Relaxed structures: Pnma NiGe(101) on R-3m Ba2NF(0001)

2 cells of NiGe(101) on 4 of Ba2NF(0001), with [010] along [1-100]; the film is strained by +1.3% and +0.5% in the plane and −0.4% along its normal. The learned potential PET-MAD placed the film on the substrate, for up to three pairs of terminations. DFT then relaxed up to 6 Å on each side of the interface, with the rest of the substrate held and the rest of the film rigid, and the same atoms of each slab alone.

The interface (32 Ba, 16 F, 24 Ge, 16 N and 24 Ni atoms), relaxed in r2SCAN+rVV10:
112
Lattice="-5.9652 -3.444 0 3.9768 -6.888 0 0 0 51.2" pbc="T T F"
F 1.969 -8.043 6.858
F -0.02 -4.599 6.858
Ba 1.927 -5.778 8.12
Ba -0.062 -2.334 8.12
Ba -1.95 -5.724 8.213
Ba -3.938 -2.28 8.213
N -0.014 -6.891 9.604
N -2.002 -3.446 9.604
N 3.967 -6.882 9.836
N 1.979 -3.438 9.836
Ba -2.013 -8.046 11.219
Ba 2.016 -8.015 11.178
Ba -4.001 -4.602 11.219
Ba 0.028 -4.571 11.178
F -1.988 -5.74 13.08
F 1.988 -5.74 13.08
F -3.977 -2.296 13.08
F 0 -2.296 13.08
Ba 0 -6.888 14.863
Ba -1.988 -3.444 14.863
Ba 1.988 -3.444 14.863
Ba 0 0 14.863
N -1.988 -8.036 16.365
N -3.977 -4.592 16.365
N 0 -4.592 16.365
N -1.988 -1.148 16.365
Ba -1.988 -5.74 17.867
Ba 1.988 -5.74 17.867
Ba -3.977 -2.296 17.867
Ba 0 -2.296 17.867
F 0 -6.888 19.65
F -1.988 -3.444 19.65
F 1.988 -3.444 19.65
F 0 0 19.65
Ba -1.988 -8.036 21.432
Ba -3.977 -4.592 21.432
Ba 0 -4.592 21.432
Ba -1.988 -1.148 21.432
N -1.988 -5.74 22.934
N 1.988 -5.74 22.934
N -3.977 -2.296 22.934
N 0 -2.296 22.934
Ba 0 -6.888 24.436
Ba -1.988 -3.444 24.436
Ba 1.988 -3.444 24.436
Ba 0 0 24.436
F -1.988 -8.036 26.219
F -3.977 -4.592 26.219
F 0 -4.592 26.219
F -1.988 -1.148 26.219
Ba -1.999 -5.717 28.041
Ba -3.982 -2.301 28.021
Ba 1.997 -5.742 28.067
Ba -0.024 -2.294 28.121
N 0.013 -6.879 29.355
N -1.987 -3.443 29.447
N -1.993 -10.313 29.621
N -3.952 -6.873 29.685
Ba -1.951 -7.989 31.069
Ba 1.91 -8.023 31.112
Ba -4.035 -4.577 31.113
Ba 0.073 -4.626 31.091
F -0.177 -2.341 32.273
F 2.196 -5.803 32.471
Ni 3.017 -5.366 34.248
Ge -1.128 -5.147 34.246
Ni 0.011 -7.138 34.279
Ge -4.005 -6.729 34.345
Ni -0.403 -2.826 34.251
Ni -3.367 -4.481 34.375
Ge -2.771 -2.226 34.726
Ge -5.66 -3.942 34.81
Ge -1.316 -8.23 35.764
Ge 1.67 -6.502 35.766
Ge 0.034 -3.665 36.389
Ge -2.893 -5.389 36.478
Ni -1.11 -1.625 36.518
Ni -0.591 -5.967 36.573
Ni 2.364 -4.254 36.558
Ni -4.063 -3.338 36.591
Ni -1.746 -3.959 38.034
Ni 1.226 -2.255 38.019
Ni -1.275 -8.23 38.085
Ni 1.713 -6.506 38.085
Ge -2.906 -1.924 38.143
Ge 0.064 -0.22 38.124
Ge -0.559 -6.024 38.856
Ge 2.423 -4.305 38.853
Ge -3.11 -5.052 39.644
Ge -0.127 -3.33 39.644
Ge -0.754 -9.137 40.358
Ge 2.228 -7.415 40.358
Ni -2.4 -2.838 40.391
Ni 0.582 -1.116 40.391
Ni -1.922 -7.112 40.454
Ni 1.06 -5.389 40.454
Ni 0.455 -7.787 41.919
Ni 3.437 -6.064 41.919
Ni -3.038 -5.18 41.933
Ni -0.056 -3.458 41.933
Ge -0.73 -5.733 42.067
Ge 2.252 -4.011 42.067
Ge -2.346 -2.934 42.709
Ge 0.636 -1.212 42.709
Ge -0.896 -8.892 43.723
Ge 2.086 -7.17 43.723
Ni -0.228 -6.606 44.142
Ni 2.754 -4.884 44.142
Ni -3.704 -4.023 44.179
Ni -0.722 -2.301 44.179
Ge -2.541 -6.044 44.309
Ge 0.442 -4.322 44.309

The strained slab of Pnma NiGe(101) alone (24 Ge and 24 Ni atoms), relaxed in r2SCAN+rVV10:
48
Lattice="-5.9652 -3.444 0 3.9768 -6.888 0 0 0 24" pbc="T T F"
Ge -1.06 -5.125 6.935
Ge 1.923 -3.403 6.935
Ni 0.101 -7.135 7.07
Ni 3.084 -5.413 7.07
Ni -3.371 -4.566 7.091
Ni -0.388 -2.844 7.091
Ge -2.702 -2.281 7.567
Ge 0.281 -0.559 7.568
Ge -1.247 -8.244 8.527
Ge 1.736 -6.522 8.528
Ge -2.875 -5.424 9.185
Ge 0.107 -3.702 9.185
Ni -0.565 -5.982 9.32
Ni 2.418 -4.26 9.32
Ni -4.049 -3.391 9.334
Ni -1.067 -1.669 9.334
Ni -1.237 -8.262 10.847
Ni 1.746 -6.54 10.847
Ni -1.711 -3.996 10.784
Ni 1.272 -2.274 10.784
Ge -2.884 -1.965 10.903
Ge 0.099 -0.243 10.902
Ge -0.519 -6.061 11.608
Ge 2.463 -4.339 11.608
Ge -3.072 -5.08 12.402
Ge -0.09 -3.358 12.402
Ge -0.717 -9.166 13.116
Ge 2.266 -7.444 13.116
Ni -2.363 -2.867 13.149
Ni 0.62 -1.145 13.149
Ni -1.885 -7.14 13.212
Ni 1.098 -5.418 13.212
Ni 0.492 -7.815 14.678
Ni 3.475 -6.093 14.678
Ni -3.001 -5.209 14.691
Ni -0.018 -3.487 14.691
Ge -0.693 -5.762 14.825
Ge 2.29 -4.04 14.825
Ge -2.309 -2.963 15.467
Ge 0.674 -1.241 15.467
Ge -0.859 -8.921 16.481
Ge 2.124 -7.199 16.481
Ni -0.191 -6.635 16.9
Ni 2.792 -4.913 16.9
Ni -3.667 -4.052 16.937
Ni -0.684 -2.33 16.937
Ge -2.503 -6.073 17.067
Ge 0.479 -4.351 17.067

The interface (32 Ba, 16 F, 24 Ge, 16 N and 24 Ni atoms), relaxed in r2SCAN+rVV10:
112
Lattice="-5.9652 -3.444 0 3.9768 -6.888 0 0 0 51.2" pbc="T T F"
F 1.969 -8.043 6.683
F -0.02 -4.599 6.683
Ba 1.927 -5.778 7.945
Ba -0.062 -2.334 7.945
Ba -1.95 -5.724 8.037
Ba -3.938 -2.28 8.037
N -0.014 -6.891 9.428
N -2.002 -3.446 9.428
N 3.967 -6.882 9.661
N 1.979 -3.438 9.661
Ba -2.013 -8.046 11.044
Ba 2.016 -8.015 11.003
Ba -4.001 -4.602 11.044
Ba 0.028 -4.571 11.003
F -1.988 -5.74 12.905
F 1.988 -5.74 12.905
F -3.977 -2.296 12.905
F 0 -2.296 12.905
Ba 0 -6.888 14.688
Ba -1.988 -3.444 14.688
Ba 1.988 -3.444 14.688
Ba 0 0 14.688
N -1.988 -8.036 16.19
N -3.977 -4.592 16.19
N 0 -4.592 16.19
N -1.988 -1.148 16.19
Ba -1.988 -5.74 17.692
Ba 1.988 -5.74 17.692
Ba -3.977 -2.296 17.692
Ba 0 -2.296 17.692
F 0 -6.888 19.475
F -1.988 -3.444 19.475
F 1.988 -3.444 19.475
F 0 0 19.475
Ba -1.988 -8.036 21.257
Ba -3.977 -4.592 21.257
Ba 0 -4.592 21.257
Ba -1.988 -1.148 21.257
N -1.988 -5.74 22.759
N 1.988 -5.74 22.759
N -3.977 -2.296 22.759
N 0 -2.296 22.759
Ba 0 -6.888 24.262
Ba -1.988 -3.444 24.262
Ba 1.988 -3.444 24.262
Ba 0 0 24.262
F -1.988 -8.036 26.044
F -3.977 -4.592 26.044
F 0 -4.592 26.044
F -1.988 -1.148 26.044
Ba 0.03 -9.082 27.814
Ba -1.952 -5.699 27.787
Ba 2.027 -5.708 27.882
Ba 0.01 -2.261 27.854
N -1.947 -3.409 29.136
N 0.065 -6.875 29.269
N -1.996 -10.269 29.403
N -3.903 -6.851 29.359
Ba -3.975 -4.426 30.709
Ba -2.055 -7.914 30.919
Ba 0.001 -4.608 30.874
Ba 2.037 -7.978 30.97
F 0.207 -2.328 32.047
F 1.952 -5.617 32.356
Ge -2.192 -4.453 33.603
Ge -4.396 -5.974 33.763
Ge -0.253 -8.333 34.05
Ge 3.076 -7.127 34.417
Ni 1.937 -4.8 34.392
Ni -4.497 -3.734 34.439
Ni -2.128 -2.286 34.445
Ni -1.493 -6.506 34.517
Ni 1.097 -7.095 35.823
Ge -0.054 -5.095 35.781
Ni -1.902 -8.872 35.854
Ni 0.515 -2.78 35.884
Ni -2.43 -4.528 35.976
Ge -3.125 -6.881 36.104
Ge -4.718 -4.005 36.696
Ge -1.736 -2.306 36.68
Ge -0.28 -8.181 37.468
Ge 2.672 -6.484 37.494
Ge 1.036 -3.684 38.141
Ge -1.904 -5.404 38.165
Ni -2.572 -7.73 38.276
Ni 0.405 -5.986 38.251
Ni -3.09 -3.382 38.294
Ni -0.118 -1.657 38.298
Ni -3.724 -5.725 39.75
Ni -0.742 -4.003 39.75
Ni -0.261 -8.279 39.815
Ni 2.722 -6.557 39.815
Ge -4.897 -3.696 39.876
Ge -1.914 -1.974 39.876
Ge -2.537 -7.786 40.569
Ge 0.446 -6.064 40.569
Ge -2.103 -5.092 41.389
Ge 0.88 -3.37 41.389
Ni -4.376 -4.601 42.072
Ni -1.394 -2.879 42.072
Ge -3.728 -2.282 42.088
Ge -0.746 -0.56 42.088
Ni -0.933 -7.121 42.215
Ni 2.05 -5.399 42.215
Ni -1.581 -9.443 43.497
Ni 1.402 -7.721 43.497
Ni -2.114 -5.078 43.676
Ni 0.868 -3.356 43.676
Ge -2.759 -7.405 43.803
Ge 0.224 -5.684 43.803
Ge -4.445 -4.504 44.401
Ge -1.463 -2.782 44.401

The strained slab of Pnma NiGe(101) alone (24 Ge and 24 Ni atoms), relaxed in r2SCAN+rVV10:
48
Lattice="-5.9652 -3.444 0 3.9768 -6.888 0 0 0 24" pbc="T T F"
Ge -1.851 -4.377 6.578
Ge -3.93 -6.036 6.805
Ge -0.17 -8.402 7.14
Ge 3.098 -7.008 7.288
Ni -4.461 -3.828 7.444
Ni -1.997 -2.243 7.428
Ni -1.418 -6.513 7.495
Ni 2.018 -4.83 7.636
Ni 1.18 -7.079 8.825
Ni -1.797 -8.875 8.898
Ge -0.005 -5.085 8.854
Ni 0.708 -2.788 8.918
Ni -2.362 -4.53 8.965
Ge -2.949 -6.853 9.195
Ge -4.636 -3.999 9.698
Ge -1.612 -2.321 9.651
Ge -0.162 -8.192 10.489
Ge 2.761 -6.489 10.507
Ge -1.808 -5.393 11.194
Ge 1.137 -3.692 11.178
Ni -2.458 -7.737 11.319
Ni 0.5 -5.99 11.277
Ni -2.987 -3.372 11.3
Ni -0.026 -1.663 11.297
Ni -0.161 -8.285 12.837
Ni 2.822 -6.563 12.837
Ni -3.624 -5.731 12.772
Ni -0.642 -4.009 12.772
Ge -4.797 -3.701 12.899
Ge -1.814 -1.979 12.899
Ge -2.437 -7.792 13.592
Ge 0.546 -6.07 13.592
Ge -2.003 -5.097 14.411
Ge 0.98 -3.375 14.411
Ni -4.276 -4.606 15.094
Ni -1.294 -2.884 15.094
Ge -3.629 -2.287 15.11
Ge -0.646 -0.565 15.11
Ni -0.833 -7.126 15.238
Ni 2.15 -5.404 15.238
Ni -1.481 -9.448 16.52
Ni 1.502 -7.726 16.52
Ni -2.014 -5.083 16.699
Ni 0.968 -3.361 16.699
Ge -2.659 -7.411 16.826
Ge 0.324 -5.689 16.826
Ge -4.345 -4.509 17.424
Ge -1.363 -2.787 17.424
